Relaxed structures from a DFT study of interstitial O near the interface of HfO2/SiO2 on Si(110)

They can include metastable forms and reference structures, such as a clean host or a free molecule. Learned potentials proposed many of the starting structures, and made any amorphous part.

A periodic cell (H4Hf34O131Si122, charge -1, net moment 1 μB), relaxed in r2SCAN:
291
Lattice="10.8885 0 0 0 11.549 0 -0.6497 0.8591 35.8661" pbc="T T T"
Si 2.357 5.87 0.162
Si 7.991 6 0.244
Si 2.514 9.875 0.232
Si 6.734 3.955 0.334
Si 1.137 7.93 0.313
Si 6.649 7.953 0.276
Si 2.533 2.136 0.445
Si 7.826 10.009 0.397
Si 1.179 0.222 0.535
Si 6.44 0.371 0.54
Si 8.059 2.029 0.51
Si 1.064 3.952 0.514
Si 3.878 5.956 2.083
Si 5.252 7.899 2.196
Si 3.84 9.799 2.221
Si 5.321 4.067 2.265
Si 9.301 5.975 2.253
Si 10.688 7.913 2.284
Si 9.283 9.841 2.297
Si 5.127 0.206 2.415
Si 10.724 0.163 2.439
Si 9.4 2.094 2.407
Si 3.882 2.183 2.361
Si 10.661 4.051 2.431
Si 2.553 5.978 4.117
Si 6.601 0.184 4.247
Si 6.624 4.067 4.221
Si 7.975 5.99 4.197
Si 1.152 7.885 4.21
Si 6.579 7.885 4.165
Si 2.529 9.789 4.198
Si 7.953 9.802 4.232
Si 1.209 0.182 4.294
Si 7.951 2.115 4.252
Si 2.506 2.156 4.261
Si 1.166 4.083 4.301
Si 5.255 4.057 6.133
Si 3.88 5.972 6.096
Si 9.325 5.983 6.133
Si 5.247 7.884 6.101
Si 3.902 9.808 6.126
Si 5.247 0.195 6.156
Si 10.691 0.189 6.157
Si 3.9 2.132 6.152
Si 9.333 2.124 6.175
Si 10.689 4.063 6.218
Si 10.708 7.888 6.153
Si 9.326 9.806 6.157
Si 7.96 5.979 8.044
Si 6.58 7.884 8.033
Si 1.198 11.737 8.028
Si 6.601 0.199 8.077
Si 2.547 2.126 8.075
Si 7.972 2.125 8.106
Si 1.18 4.044 8.139
Si 6.609 4.046 8.061
Si 2.551 5.958 8.072
Si 1.2 7.897 8.065
Si 2.558 9.817 8.069
Si 7.946 9.804 8.077
Si 9.388 5.99 9.909
Si 10.672 11.723 9.87
Si 3.868 2.132 10.027
Si 9.378 2.117 10.015
Si 5.288 4.021 10.009
Si 3.893 5.925 10.037
Si -0.165 7.913 9.973
Si 5.225 7.879 9.958
Si 3.887 9.821 10.038
Si 9.324 9.812 9.988
Si 5.247 11.748 9.999
Si 10.703 4.066 10.072
Si 6.837 4.012 11.811
Si 8.072 5.989 11.809
Si 6.685 7.869 11.783
Si 1.099 11.725 11.753
Si 2.344 2.163 11.855
Si 1.222 7.86 11.877
Si 6.648 11.765 11.882
Si 8.096 2.049 11.991
Si 2.526 5.935 11.994
Si 2.498 9.837 11.975
Si 8.013 9.817 11.958
Si 1.006 4.066 12.131
Si 5.349 4.09 13.528
Si 5.125 0.429 13.633
Si 3.806 2.334 13.604
Si 5.37 7.999 13.682
Si -0.135 11.702 13.713
Si 4.051 6.001 13.809
Si 9.266 5.992 13.818
Si -0.086 7.777 13.791
Si 4.077 9.909 13.752
Si 9.479 9.68 13.855
Si 9.219 1.889 14.122
Si 10.432 3.987 14.162
O 1.244 11.838 14.666
H 5.814 0.687 14.9
H 8.27 6.211 14.904
O 6.356 8.33 14.951
O 3.262 2.779 15.131
O 5.615 3.942 15.195
O 0.84 7.803 15.183
O 3.491 5.469 15.299
O 8.757 9.311 15.298
O 8.229 1.464 15.393
O 3.839 9.67 15.374
O 0.261 4.226 15.654
Si 4.093 4.023 15.854
Si 7.271 9.209 15.949
O 6.85 10.773 16.111
Si 1.264 11.529 16.246
O 0.43 10.15 16.393
Si 7.626 0.566 16.633
Si 0.915 8.614 16.575
Si 3.444 9.884 16.909
O 2.709 11.333 16.93
O 0.53 1.164 16.997
Si -0.116 4.5 17.197
O 2.406 8.662 17.204
O 9.415 5.382 17.343
O 4.055 3.91 17.437
O 7.181 8.458 17.354
O 6.545 1.402 17.525
O 8.818 11.639 17.621
O -0.069 8.008 17.67
O 10.436 3.164 18.036
O 1.08 5.259 17.981
O 4.54 9.885 18.094
Si 0.509 1.93 18.401
O 7.066 5.882 18.634
Si 8.656 5.753 18.704
O 1.968 2.315 19
Si 6.544 1.799 19.11
O 8.998 7.324 19.171
Hf 6.866 7.927 19.207
Si 10.496 7.995 19.237
O 7.332 3.171 19.32
Hf 3.686 3.714 19.368
Hf 9.161 11.126 19.49
O -0.069 0.998 19.628
Si 1.279 5.539 19.593
O 5.038 2.048 19.749
O 4.79 7.868 19.667
Si 4.252 9.445 19.657
O 2.862 5.562 19.831
O 7.758 9.624 19.843
O 7.304 0.613 19.96
O 0.619 6.982 19.974
O 10.418 9.438 19.96
O 9.024 4.982 20.078
O 2.765 9.783 20.131
O 0.6 4.365 20.462
O 5.053 4.775 20.516
Hf 7.032 4.544 20.727
O 5.288 10.086 20.715
O 6.744 6.712 21.017
Hf 1.655 1.444 21.073
O 3.032 2.946 21.139
Hf 4.537 6.627 21.476
O 9.076 11.281 21.52
Hf 6.96 10.747 21.589
O 3.225 12.014 21.77
Hf 10.142 4.693 21.923
Hf 4.633 2.1 21.99
O 6.44 3.049 22.042
O 3.118 7.943 22.014
O 0.765 11.178 21.985
O 9.602 7.416 22.096
Hf 10.043 9.423 22.242
Hf 2.535 9.98 22.152
O 8.111 5.019 22.533
O 7.842 9.185 22.548
O 5.705 11.989 22.584
O 9.517 2.892 22.658
O 1.071 2.14 22.821
Hf 7.781 7.12 22.826
O 3.477 5.565 22.86
O 0.595 5.534 22.99
O 0.994 8.774 22.963
O 5.658 7.413 23.114
Hf 10.191 0.877 23.232
Hf 1.84 6.97 23.49
O 3.799 2.871 23.715
Hf 7.651 2.937 23.726
O 3.865 10.003 23.73
O 8.307 1.003 23.877
O 9.81 10.483 23.888
O 6.036 4.69 24.45
Hf 5.046 11.673 24.544
Hf 4.069 4.759 24.6
O 6.365 10.134 24.619
O 6.142 1.855 24.718
Hf 4.936 8.489 24.661
Hf 1.94 2.293 24.754
O 8.376 6.763 24.76
O 3.373 7.177 24.858
O 0.213 1.158 25.01
O 3.166 0.723 25.163
O 2.086 4.284 25.27
O 0.708 6.83 25.36
Hf 8.323 10.583 25.465
O 8.017 3.542 25.626
Hf 7.195 5.462 26.041
O 5.907 7.093 26.024
O 9.748 9.258 26.037
Hf 9.835 7.372 26.14
O 8.902 12.099 26.518
O 3.909 5.427 26.645
O 4.55 9.252 26.619
O 5.33 11.831 26.616
Hf 6.492 2.38 26.672
O 4.465 2.716 26.742
Hf 1.765 5.694 26.827
O 1.65 2.036 26.867
O 7.379 9.882 27.101
Hf -0.051 12.134 27.086
Hf 3.353 0.802 27.282
O 8.631 6.155 27.337
O 6.284 4.303 27.41
O 1.764 10.889 27.379
Hf 4.481 7.314 27.486
O 0.187 4.707 27.63
O 2.474 7.59 27.616
O -0.093 7.455 27.989
Hf 5.726 10.21 27.97
Hf 1.139 9.086 28.266
Hf 4.396 4.06 28.365
O -0.308 1.816 28.526
O 6.645 1.792 28.549
O 2.492 4.673 28.509
O -0.506 10.491 28.484
O 3.244 2.199 28.793
Hf 1.206 3.071 28.817
O 5.412 8.476 28.942
Hf 9.805 5.685 29.005
O 4.889 6.005 29.032
O 4.212 11.418 28.994
O 8.004 11.456 29.555
O 8.233 4.728 29.767
Si 9.426 10.711 29.79
Si 7.213 1.272 29.968
O 1.702 9.007 30.095
O 0.159 4.302 30.195
O 4.773 3.371 30.334
O 8.982 9.268 30.288
O 2.051 2.168 30.517
Hf 4.023 1.211 30.565
O 9.784 6.866 30.607
Hf 5.347 7.164 30.63
O 8.246 2.295 30.661
O 5.964 0.94 30.928
O -0.547 11.513 30.852
Si 8.123 3.852 31.114
O 7.214 7.465 31.091
Si 8.747 7.952 31.173
O 3.985 8.388 31.31
Si 2.399 8.483 31.477
Si 5.17 4.098 31.745
Si -0.01 3.916 31.779
O 4.748 5.633 31.79
O 1.793 7.031 31.878
O 0.216 2.334 31.952
O 6.769 4.032 31.971
O 3.313 11.729 32.127
Si -0.317 0.833 32.177
O 9.333 4.213 32.153
O 1.065 4.682 32.717
O 9.008 8.411 32.715
O 2.034 9.457 32.706
O 4.413 3.105 32.82
O 9.147 0.922 32.946
Si 2.275 11.004 33.114
O 0.807 11.678 33.088
Si 1.276 6.227 33.165
O -0.181 6.693 33.672
Si 9.556 7.738 34.05
Si 4.312 3.051 34.434
Si 8.887 1.081 34.514
O 2.26 6.444 34.468
O 2.724 10.958 34.7
O 8.381 6.939 34.839
O 8.076 2.436 34.916
O 2.766 3.061 34.914
O 4.985 1.686 35.02
O 5.06 4.403 34.965
H 5.092 8.806 34.955
O 10.204 8.877 35.009
O 8.128 11.271 34.979
O -0.564 1.239 35.206
H -0.551 4.641 35.258

A periodic cell (H4Hf34O131Si122, charge -1, net moment 1 μB), relaxed in r2SCAN:
291
Lattice="10.8885 0 0 0 11.549 0 -0.6497 0.8591 35.8661" pbc="T T T"
Si 2.394 5.898 0.107
Si 6.762 3.914 0.235
Si 8.02 5.981 0.183
Si 6.623 7.9 0.219
Si 2.583 9.916 0.248
Si 7.742 9.986 0.195
Si 1.085 0.167 0.318
Si 1.196 7.96 0.297
Si 8.111 1.976 0.411
Si 0.964 4.054 0.369
Si 6.425 0.374 0.467
Si 3.899 5.943 2.034
Si 9.295 9.889 2.114
Si 5.349 4.055 2.189
Si 9.334 5.972 2.2
Si 5.271 7.882 2.166
Si 10.69 7.942 2.223
Si 3.888 9.8 2.217
Si 10.759 0.215 2.332
Si 5.149 0.222 2.374
Si 9.396 2.114 2.353
Si 3.922 2.189 2.398
Si 10.702 4.047 2.381
Si 2.561 5.981 4.067
Si 7.998 5.993 4.146
Si 6.612 7.895 4.119
Si 7.989 9.819 4.106
Si 1.205 0.192 4.224
Si 6.623 0.194 4.207
Si 7.967 2.128 4.214
Si 2.506 2.163 4.24
Si 6.633 4.072 4.175
Si 1.156 7.897 4.156
Si 2.537 9.801 4.165
Si 1.172 4.088 4.271
Si 5.26 0.2 6.115
Si 10.701 0.196 6.104
Si 3.913 2.137 6.128
Si 9.344 2.132 6.142
Si 5.262 4.068 6.091
Si 3.889 5.986 6.053
Si 9.333 5.989 6.096
Si 5.266 7.897 6.057
Si 10.719 7.896 6.109
Si 3.909 9.816 6.096
Si 9.333 9.815 6.074
Si 10.698 4.071 6.19
Si 1.201 0.194 7.991
Si 6.609 0.204 8.041
Si 6.613 4.054 8.029
Si 2.561 5.968 8.038
Si 7.968 5.987 8.011
Si 1.202 7.905 8.033
Si 6.586 7.894 8.001
Si 2.565 9.823 8.043
Si 7.959 9.811 8.018
Si 2.553 2.131 8.052
Si 7.979 2.132 8.076
Si 1.189 4.053 8.114
Si 10.68 11.729 9.844
Si 9.391 5.996 9.886
Si 5.231 7.888 9.936
Si 9.328 9.817 9.946
Si 3.871 2.138 10.008
Si 9.381 2.124 9.996
Si 5.29 4.03 9.984
Si 3.895 5.935 10.013
Si -0.157 7.919 9.95
Si 3.888 9.828 10.019
Si 5.251 11.754 9.965
Si -0.179 4.073 10.053
Si 1.099 11.732 11.74
Si 2.349 2.169 11.845
Si 6.832 4.02 11.798
Si 8.073 5.995 11.789
Si 6.683 7.876 11.772
Si 6.648 11.769 11.849
Si 1.222 7.87 11.868
Si 8.017 9.822 11.926
Si 8.094 2.056 11.976
Si 2.529 5.943 11.98
Si 2.504 9.845 11.967
Si 1.008 4.071 12.121
Si 5.35 4.092 13.529
Si 5.136 0.432 13.611
Si 3.809 2.335 13.601
Si 5.372 8.002 13.682
Si -0.143 11.713 13.703
Si 4.051 6.002 13.805
Si 9.265 5.998 13.802
Si -0.09 7.786 13.787
Si 9.472 9.689 13.84
Si 4.082 9.916 13.754
Si 9.206 1.894 14.121
Si 10.425 3.991 14.162
O 1.223 11.859 14.674
H 5.862 0.694 14.856
H 8.266 6.22 14.886
O 6.349 8.335 14.96
O 3.264 2.776 15.131
O 5.612 3.944 15.199
O 0.822 7.809 15.191
O 3.487 5.468 15.296
O 8.741 9.335 15.285
O 8.234 1.467 15.411
O 3.852 9.693 15.383
O 0.234 4.227 15.667
Si 4.088 4.022 15.857
Si 7.263 9.224 15.951
O 6.837 10.786 16.128
Si 1.245 11.54 16.25
O 0.416 10.157 16.393
Si 0.904 8.624 16.58
Si 7.617 0.575 16.651
Si 3.436 9.902 16.913
O 2.694 11.347 16.929
O 0.513 1.161 17.024
Si -0.14 4.498 17.212
O 2.4 8.676 17.2
O 4.037 3.909 17.445
O 9.392 5.382 17.365
O 7.179 8.48 17.365
O 6.54 1.413 17.55
O -0.069 8.023 17.69
O 8.798 11.641 17.652
O 1.052 5.256 18.003
O 10.415 3.163 18.055
O 4.518 9.912 18.115
Si 0.487 1.931 18.425
Si 8.637 5.758 18.726
O 7.047 5.891 18.654
O 1.944 2.322 19.029
Si 6.523 1.806 19.136
O 8.984 7.332 19.182
Hf 6.854 7.94 19.215
Si 10.483 8.003 19.254
O 7.311 3.177 19.355
Hf 3.668 3.708 19.379
Hf 9.135 11.132 19.521
Si 1.254 5.538 19.613
O -0.094 1.008 19.659
O 4.777 7.905 19.694
Si 4.234 9.483 19.681
O 5.015 2.054 19.774
O 2.838 5.563 19.844
O 7.73 9.628 19.886
O 7.281 0.621 19.994
O 0.596 6.984 19.995
O 10.394 9.443 19.986
O 8.999 4.992 20.106
O 2.743 9.806 20.16
O 0.577 4.367 20.493
O 5.029 4.793 20.524
O 5.257 10.132 20.748
Hf 7.003 4.555 20.752
O 6.723 6.726 21.035
Hf 1.623 1.464 21.114
O 3.013 2.956 21.166
Hf 4.504 6.644 21.47
Hf 6.93 10.771 21.634
O 9.052 11.291 21.555
O 3.19 12.029 21.822
Hf 10.109 4.686 21.949
Hf 4.595 2.109 22.044
O 3.097 7.964 22.047
O 0.735 11.188 22.019
O 6.397 3.064 22.078
O 9.568 7.436 22.117
Hf 2.506 9.994 22.181
Hf 10.014 9.435 22.269
O 8.08 5.028 22.556
O 7.81 9.204 22.6
O 9.478 2.899 22.703
O 5.672 11.999 22.655
O 3.42 5.576 22.841
O 1.041 2.151 22.866
Hf 7.756 7.125 22.851
O 0.551 5.548 23.016
O 0.963 8.779 22.998
O 5.628 7.409 23.125
Hf 10.151 0.89 23.272
Hf 1.799 6.976 23.517
O 3.763 2.899 23.765
Hf 7.597 2.935 23.77
O 3.818 10.019 23.784
O 8.25 1.012 23.894
O 9.794 10.493 23.924
O 5.986 4.69 24.483
Hf 4.024 4.836 24.593
Hf 5.009 11.677 24.628
Hf 4.911 8.493 24.661
O 6.329 10.118 24.673
O 6.062 1.888 24.801
Hf 1.923 2.284 24.823
O 8.363 6.734 24.785
O 3.373 7.131 24.862
O 0.203 1.154 25.044
O 3.169 0.769 25.297
O 2.082 4.265 25.332
O 0.713 6.758 25.416
Hf 8.316 10.507 25.491
O 7.977 3.527 25.669
O 5.884 7.08 26.034
O 9.747 9.181 26.041
Hf 7.188 5.453 26.068
Hf 9.833 7.297 26.191
O 8.925 12.021 26.505
O 4.519 9.238 26.629
O 3.877 5.402 26.701
O 5.324 11.822 26.674
Hf 6.457 2.36 26.758
Hf 1.723 5.604 26.918
O 1.618 2.02 26.957
Hf -0.049 12.089 27.094
O 4.416 2.574 27.194
O 7.403 9.826 27.151
O 6.235 4.291 27.423
O 8.621 6.099 27.376
O 1.788 10.83 27.38
Hf 3.269 0.818 27.47
Hf 4.466 7.32 27.489
O 2.464 7.516 27.637
O 0.146 4.603 27.709
O -0.069 7.375 28.032
Hf 5.73 10.195 27.953
Hf 1.167 9.042 28.254
O -0.413 1.733 28.546
O 6.86 1.735 28.548
Hf 4.398 4.172 28.453
O -0.455 10.431 28.466
O 2.455 4.498 28.57
Hf 0.986 3.033 29.01
O 5.376 8.486 28.962
Hf 9.819 5.645 29.129
O 4.892 6.055 29.064
O 4.361 11.45 29.056
O 2.689 1.821 29.335
O 8.156 11.42 29.634
Si 9.542 10.63 29.816
O 8.206 4.741 29.854
Si 7.389 1.244 29.982
O 1.859 9.098 30.035
O 9.044 9.181 30.219
O 4.776 3.309 30.315
O 0.121 4.347 30.307
Hf 4.197 1.169 30.63
O 8.39 2.289 30.661
O 9.796 6.833 30.704
Hf 5.373 7.221 30.669
O 6.124 0.937 30.936
O -0.361 11.31 30.903
O 7.226 7.502 31.132
Si 8.209 3.817 31.176
Si 8.773 7.952 31.204
O 0.416 2.236 31.351
O 4.076 8.485 31.407
Si 2.479 8.605 31.461
Si 5.225 4.06 31.731
O 4.828 5.6 31.743
O 1.845 7.173 31.818
O 6.807 3.916 31.988
Si -0.153 0.855 32.066
Si 0.097 3.747 32.093
O 9.394 4.119 32.233
O 3.411 11.806 32.172
O 1.301 4.8 32.508
O 9.046 8.481 32.713
O 2.035 9.589 32.652
O 9.313 0.976 32.84
O 4.412 3.07 32.761
Si 1.344 6.303 33.067
O 0.963 11.889 33.113
Si 2.358 11.082 33.154
O -0.148 6.69 33.56
O 0.21 2.981 33.678
Si 9.616 7.746 34.012
Si 8.849 0.899 34.375
Si 4.245 3.061 34.385
O 2.293 6.541 34.401
O 7.761 11.247 34.594
O 2.821 10.96 34.715
O 2.69 3.089 34.772
O 8.407 6.976 34.778
O 8.276 2.336 34.912
O 5.014 4.402 34.908
H 5.034 8.694 34.924
O 4.903 1.707 34.994
Si 1.074 3.018 35.039
O -0.598 8.867 34.966
O 10.075 11.977 35.294
H 9.992 5.178 35.409

A periodic cell (H4Hf34O131Si122), relaxed in r2SCAN:
291
Lattice="10.8885 0 0 0 11.549 0 -0.6497 0.8591 35.8661" pbc="T T T"
Si 2.339 5.87 0.141
Si 7.981 6.003 0.239
Si 2.504 9.892 0.207
Si 6.709 3.964 0.338
Si 1.107 7.95 0.292
Si 6.619 7.957 0.266
Si 2.514 2.149 0.433
Si 7.798 10.015 0.397
Si 1.148 0.234 0.535
Si 6.403 0.392 0.521
Si 8.048 2.03 0.497
Si 1.023 3.962 0.503
Si 3.85 5.964 2.078
Si 5.235 7.897 2.19
Si 3.812 9.809 2.212
Si 5.306 4.071 2.272
Si 9.28 5.99 2.255
Si 10.68 7.918 2.281
Si 9.255 9.849 2.299
Si 5.107 0.21 2.409
Si 10.705 0.164 2.442
Si 9.373 2.104 2.408
Si 3.855 2.197 2.357
Si 10.647 4.053 2.434
Si 2.541 5.98 4.115
Si 6.575 0.193 4.245
Si 6.603 4.076 4.228
Si 7.96 5.991 4.2
Si 1.133 7.893 4.211
Si 6.556 7.896 4.161
Si 2.515 9.789 4.196
Si 7.934 9.806 4.236
Si 1.188 0.19 4.296
Si 7.934 2.116 4.254
Si 2.492 2.155 4.263
Si 1.15 4.092 4.303
Si 5.242 4.056 6.143
Si 3.862 5.977 6.098
Si 9.309 5.99 6.135
Si 5.234 7.881 6.103
Si 3.883 9.817 6.129
Si 5.233 0.195 6.163
Si 10.676 0.188 6.161
Si 3.88 2.139 6.16
Si 9.316 2.13 6.178
Si 10.677 4.061 6.22
Si 10.693 7.89 6.154
Si 9.307 9.812 6.16
Si 1.179 0.195 8.034
Si 6.568 7.887 8.033
Si 6.588 0.201 8.087
Si 2.532 2.124 8.084
Si 7.965 2.119 8.113
Si 6.595 4.049 8.068
Si 1.162 4.052 8.147
Si 2.539 5.958 8.076
Si 7.955 5.972 8.05
Si 1.184 7.903 8.064
Si 2.545 9.816 8.076
Si 7.937 9.8 8.085
Si 9.378 5.996 9.92
Si 10.661 11.711 9.881
Si 3.856 2.133 10.037
Si 9.362 2.12 10.03
Si 5.277 4.018 10.017
Si 3.878 5.929 10.041
Si -0.167 7.909 9.98
Si 5.218 7.874 9.961
Si 3.875 9.822 10.044
Si 9.306 9.812 10.002
Si 5.238 11.743 10.01
Si 10.698 4.057 10.091
Si 6.829 4.022 11.811
Si 8.071 5.99 11.823
Si 6.676 7.878 11.784
Si 1.087 11.715 11.763
Si 2.333 2.147 11.855
Si 1.209 7.863 11.888
Si 6.633 11.767 11.901
Si 8.091 2.042 12.008
Si 2.517 5.922 12.003
Si 2.507 9.821 11.993
Si 8.016 9.813 11.983
Si 0.994 4.064 12.152
Si 5.343 4.075 13.53
Si 3.785 2.334 13.614
Si 5.124 0.423 13.664
Si 5.387 7.98 13.701
Si -0.119 11.692 13.736
Si 4.029 6.007 13.821
Si 9.255 5.986 13.832
Si -0.086 7.761 13.811
Si 4.075 9.903 13.793
Si 9.477 9.674 13.892
Si 9.216 1.88 14.135
Si 10.429 3.978 14.184
O 1.268 11.84 14.659
H 5.781 0.752 14.934
H 8.255 6.189 14.916
O 6.389 8.313 14.938
O 3.259 2.781 15.13
O 5.606 3.953 15.182
O 0.854 7.787 15.177
O 3.478 5.457 15.289
O 8.769 9.274 15.32
O 8.225 1.445 15.377
O 3.873 9.608 15.396
O 0.252 4.231 15.653
Si 4.09 4.02 15.876
Si 7.276 9.19 15.984
O 6.86 10.763 16.062
Si 1.296 11.518 16.248
O 0.458 10.138 16.351
Si 7.642 0.538 16.64
Si 0.918 8.6 16.58
Si 3.462 9.84 16.941
O 2.748 11.3 16.906
O 0.572 1.161 16.982
Si -0.134 4.493 17.211
O 2.406 8.631 17.204
O 9.389 5.362 17.33
O 4.069 3.909 17.442
O 7.158 8.449 17.375
O 6.567 1.387 17.509
O -0.09 8.009 17.649
O 8.845 11.599 17.588
O 10.432 3.137 18.011
O 1.062 5.26 17.967
O 4.558 9.825 18.111
Si 0.53 1.926 18.398
O 7.056 5.888 18.638
Si 8.645 5.747 18.706
O 1.981 2.332 18.984
Si 6.572 1.797 19.101
O 9.001 7.317 19.157
Si 10.496 7.985 19.23
O 7.337 3.181 19.292
Hf 6.86 7.912 19.266
Hf 3.703 3.735 19.401
Hf 9.179 11.103 19.491
O -0.042 0.975 19.603
Si 1.281 5.531 19.585
O 5.059 2.039 19.717
O 4.809 7.805 19.705
Si 4.284 9.375 19.689
O 2.861 5.544 19.804
O 7.794 9.612 19.842
O 7.329 0.606 19.942
O 0.633 6.982 19.947
O 10.444 9.428 19.945
O 9.031 4.981 20.071
O 2.794 9.711 20.137
O 0.598 4.371 20.459
O 5.061 4.763 20.578
Hf 7.056 4.534 20.742
O 5.352 10.031 20.705
O 6.774 6.696 21.049
Hf 1.682 1.427 21.061
O 3.047 2.943 21.138
O 9.113 11.269 21.5
Hf 4.589 6.592 21.644
Hf 7 10.736 21.612
O 3.262 11.98 21.644
Hf 4.686 2.051 21.916
Hf 10.189 4.792 21.948
O 6.491 3.029 22.032
O 0.796 11.149 21.962
O 9.637 7.37 22.084
O 3.169 7.911 22.06
Hf 10.104 9.402 22.246
Hf 2.571 9.967 22.154
O 8.135 5.02 22.543
O 7.9 9.176 22.556
O 5.737 11.99 22.553
O 9.618 2.959 22.669
O 1.134 2.064 22.844
Hf 7.813 7.122 22.854
O 0.692 5.553 23.003
O 1.036 8.754 22.969
O 3.602 5.574 23.111
Hf 10.221 0.875 23.205
O 5.717 7.477 23.155
Hf 1.938 6.983 23.588
O 3.861 2.632 23.696
Hf 7.741 2.996 23.707
O 3.932 10.1 23.664
O 8.348 1.037 23.784
O 9.836 10.487 23.864
O 6.126 4.719 24.434
O 6.393 10.257 24.597
Hf 5.062 11.793 24.552
O 6.267 1.873 24.701
Hf 4.963 8.598 24.679
Hf 1.915 2.199 24.792
Hf 4.206 4.41 24.766
O 8.422 6.803 24.772
O 0.171 1.146 25.027
O 3.309 7.558 24.98
O 3.136 0.632 25.203
O 2.1 4.174 25.294
O 0.716 6.801 25.399
Hf 8.328 10.601 25.433
O 8.087 3.59 25.621
Hf 7.211 5.54 26.049
O 5.92 7.16 26.023
O 9.788 9.303 26.026
Hf 9.859 7.412 26.17
O 4.594 3.002 26.395
O 8.813 12.154 26.493
Hf 6.602 2.435 26.636
O 3.905 5.5 26.573
O 4.566 9.369 26.643
O 5.333 11.919 26.646
Hf 1.766 5.632 26.811
O 1.648 1.911 26.923
O 7.397 9.854 27.046
Hf -0.135 12.125 27.106
Hf 3.285 12.141 27.287
O 6.371 4.36 27.429
O 8.632 6.201 27.352
Hf 4.431 7.388 27.434
O 1.684 10.811 27.39
O 0.167 4.766 27.623
O 2.418 7.567 27.686
Hf 5.799 10.253 27.996
O -0.178 7.516 28.053
Hf 4.449 4.07 28.273
Hf 1.097 9.062 28.323
O 2.507 4.562 28.44
O -0.389 1.871 28.473
O 6.644 1.878 28.534
O 3.576 2.152 28.532
O 10.308 10.509 28.487
Hf 1.255 2.962 28.842
O 5.444 8.494 28.903
Hf 9.809 5.684 28.998
O 4.832 6.041 28.973
O 4.141 11.282 29.009
O 7.907 11.447 29.516
O 8.236 4.718 29.746
Si 9.349 10.725 29.781
Si 7.164 1.304 29.95
O 0.191 4.264 30.195
O 1.645 9.05 30.168
O 1.994 1.902 30.314
O 4.683 3.413 30.307
O 8.934 9.285 30.313
Hf 3.941 1.212 30.445
O 9.783 6.863 30.63
Hf 5.333 7.176 30.567
O 8.234 2.28 30.669
O 10.255 11.56 30.825
O 5.907 0.981 30.885
Si 8.106 3.847 31.09
O 7.197 7.446 31.081
Si 8.723 7.94 31.159
O 3.982 8.399 31.276
Si 2.407 8.505 31.495
Si 5.134 4.126 31.693
Si -0.029 3.91 31.772
O 4.741 5.667 31.768
O 6.735 4.027 31.926
O 1.798 7.05 31.902
O 0.182 2.348 32.057
O 9.309 4.229 32.136
O 3.311 11.769 32.13
Si -0.336 0.84 32.155
O 1.03 4.694 32.733
O 8.974 8.397 32.718
O 4.382 3.169 32.817
O 2.1 9.449 32.771
O 9.122 0.89 32.946
Si 2.274 11.03 33.081
O 0.768 11.627 33.056
Si 1.27 6.23 33.158
O -0.161 6.723 33.731
Si 9.539 7.742 34.041
Si 4.285 3.081 34.406
Si 8.867 1.078 34.494
O 2.262 6.426 34.48
O 2.701 11.031 34.702
O 8.067 2.44 34.918
O 2.744 3.081 34.92
O 8.377 6.933 34.856
O 4.957 1.717 35.017
O 5.026 4.419 34.996
H 5.058 8.802 34.951
O 10.151 8.892 35.029
O 8.095 11.286 34.995
O -0.593 1.228 35.217
H -0.602 4.627 35.261
